Relaxed point defects in BeGeCu2S4 (I-42m)

Each is one defect in a periodic cell, named by the atoms that it adds and removes. Nearby atoms may have rearranged, and its site needn't be the most stable one. Unless it was free, the lattice is the bulk crystal's, which may come from another functional.

One interstitial H atom (Be6Cu12Ge6HS24, charge +1), relaxed in r2SCAN+rVV10:
49
Lattice="2.5271 -7.5813 -5.3134 2.5271 7.5813 -5.3134 7.5813 -2.5271 5.3134" pbc="T T T"
Cu 5.018 -2.512 -8.038
Cu 7.998 -0.445 -7.581
S 3.71 -3.716 -6.636
S 6.308 -1.384 -6.564
S 3.74 1.302 -6.613
Ge 5.132 -4.942 -5.428
Ge 5.008 5.031 -5.359
Be 7.595 -2.537 -5.305
Ge 5.053 0.024 -5.305
Be 7.569 2.538 -5.311
S 3.643 -6.277 -4.195
S 11.411 -3.715 -4.081
S 3.731 -1.304 -4.052
S 3.719 3.734 -4.06
S 6.381 -3.729 -4.019
S 8.798 -1.317 -4.038
S 6.382 1.329 -4.039
H 4.632 -7.148 -3.752
Cu 7.602 -5.061 -2.672
Cu 5.043 -2.51 -2.678
Cu 10.1 -2.547 -2.664
Cu 2.505 0.018 -2.702
Cu 7.595 0 -2.675
Cu 5.059 2.55 -2.681
Cu 2.56 -5.07 -2.643
S 8.87 -8.88 -1.319
S 3.851 -3.833 -1.288
S 8.878 -3.838 -1.279
S 1.204 -1.212 -1.331
S 6.261 -1.202 -1.309
S 3.831 1.225 -1.336
S 8.896 1.214 -1.303
S 6.261 3.852 -1.292
S 6.308 -6.254 -1.249
Be 5.08 0.04 -0.067
Be 10.026 4.997 -0.127
Ge 7.612 -7.578 0.037
Be 10.104 -5.026 -0.016
Ge 7.564 -2.509 -0.012
Be 10.1 -0.004 -0.039
Ge 7.582 2.525 -0.034
S 3.826 -1.179 1.182
S 8.887 -1.188 1.247
S 6.255 1.219 1.239
S 8.938 -6.26 1.292
S 6.243 -3.821 1.27
Cu 7.559 -5.055 2.618
Cu 4.988 -2.471 2.609
Cu 7.561 0.009 2.623

One interstitial H atom (Be6Cu12Ge6HS24, charge -1), loosely relaxed in r2SCAN+rVV10:
49
Lattice="2.5271 -7.5813 -5.3134 2.5271 7.5813 -5.3134 7.5813 -2.5271 5.3134" pbc="T T T"
Cu 5.074 -2.582 -8.032
Cu 7.503 0.032 -7.903
S 3.765 -3.748 -6.58
S 6.35 -1.356 -6.614
S 3.731 1.273 -6.627
Be 7.522 2.531 -5.365
Ge 5.087 -5.077 -5.315
Be 2.538 -2.549 -5.317
Be 7.586 -2.547 -5.349
Ge 5.032 -0.028 -5.326
Ge 5.124 5.1 -5.171
S 3.772 -6.419 -4.073
S 11.491 -3.704 -4.059
S 8.788 -1.344 -4.063
S 6.352 1.29 -4.055
S 3.639 3.607 -4.097
S 6.389 -3.735 -4.045
S 3.729 -1.344 -4.029
H 7.592 -7.591 -2.888
Cu 2.531 -5.12 -2.721
Cu 7.615 -5.045 -2.668
Cu 10.111 -2.564 -2.693
Cu 7.559 -0.032 -2.689
Cu 5.004 2.497 -2.688
Cu 5.019 -2.579 -2.634
Cu 2.489 -0.049 -2.648
Cu 7.643 4.967 -2.616
S 3.804 -3.935 -1.317
S 8.904 -3.851 -1.268
S 1.152 -1.273 -1.321
S 6.246 -1.23 -1.285
S 3.844 1.163 -1.276
S 8.894 1.186 -1.34
S 6.247 3.825 -1.328
S 8.96 -8.915 -1.246
S 6.27 -6.231 -1.239
Be 0.082 -0.037 -0.058
Ge 7.686 2.601 -0.076
Ge 7.598 -7.594 -0.008
Ge 7.546 -2.555 -0.001
Be 10.069 -0.057 -0.038
Be 5.17 0.094 -0.001
S 6.207 -3.873 1.24
S 6.41 1.331 1.222
S 8.916 -6.286 1.264
S 8.877 -1.251 1.251
S 4.258 -0.808 1.637
Cu 7.561 -5.078 2.572
Cu 7.625 0.004 2.648

One interstitial H atom (Be6Cu12Ge6HS24, atomic moments summing to 0.7 μB), loosely relaxed in r2SCAN+rVV10:
49
Lattice="2.5271 -7.5813 -5.3134 2.5271 7.5813 -5.3134 7.5813 -2.5271 5.3134" pbc="T T T"
Cu 5.016 -2.504 -8.035
Cu 5.047 2.496 -7.915
Cu 7.998 -0.419 -7.607
S 3.652 -3.652 -6.667
S 6.324 -1.371 -6.574
S 3.71 1.298 -6.572
Ge 5.149 -4.953 -5.419
Ge 5.009 5.035 -5.359
Be 7.617 -2.51 -5.29
Ge 5.059 0.017 -5.303
S 3.493 -6.365 -4.143
S 11.379 -3.738 -4.094
S 3.745 -1.322 -4.06
S 6.402 1.337 -4.061
S 6.479 -3.636 -3.986
S 8.825 -1.286 -4.044
S 3.724 3.737 -4.046
H 4.527 -7.188 -3.744
Cu 7.616 -5.044 -2.671
Cu 5.062 -2.51 -2.67
Cu 10.105 -2.54 -2.668
Cu 2.52 -0.011 -2.699
Cu 7.601 0.007 -2.675
Cu 5.075 2.547 -2.683
S 3.925 1.138 -1.392
S 8.864 -8.877 -1.328
S 6.323 -6.242 -1.265
S 3.849 -3.833 -1.302
S 8.905 -3.841 -1.271
S 1.193 -1.213 -1.327
S 6.273 -1.194 -1.304
S 8.892 1.215 -1.287
S 6.262 3.862 -1.296
Be 5.084 0.028 -0.102
Be 9.991 4.982 -0.111
Ge 7.635 -7.551 0.034
Be 5.055 -5.037 -0.016
Be 10.124 -5.022 -0.041
Ge 7.584 -2.505 -0.026
Be 10.084 -0.003 -0.004
Ge 7.543 2.509 -0.027
S 3.832 -1.182 1.173
S 6.226 1.199 1.232
S 8.955 -6.242 1.296
S 6.249 -3.824 1.258
S 8.892 -1.195 1.276
Cu 7.553 -5.058 2.62
Cu 4.994 -2.477 2.596
Cu 7.557 0.02 2.619
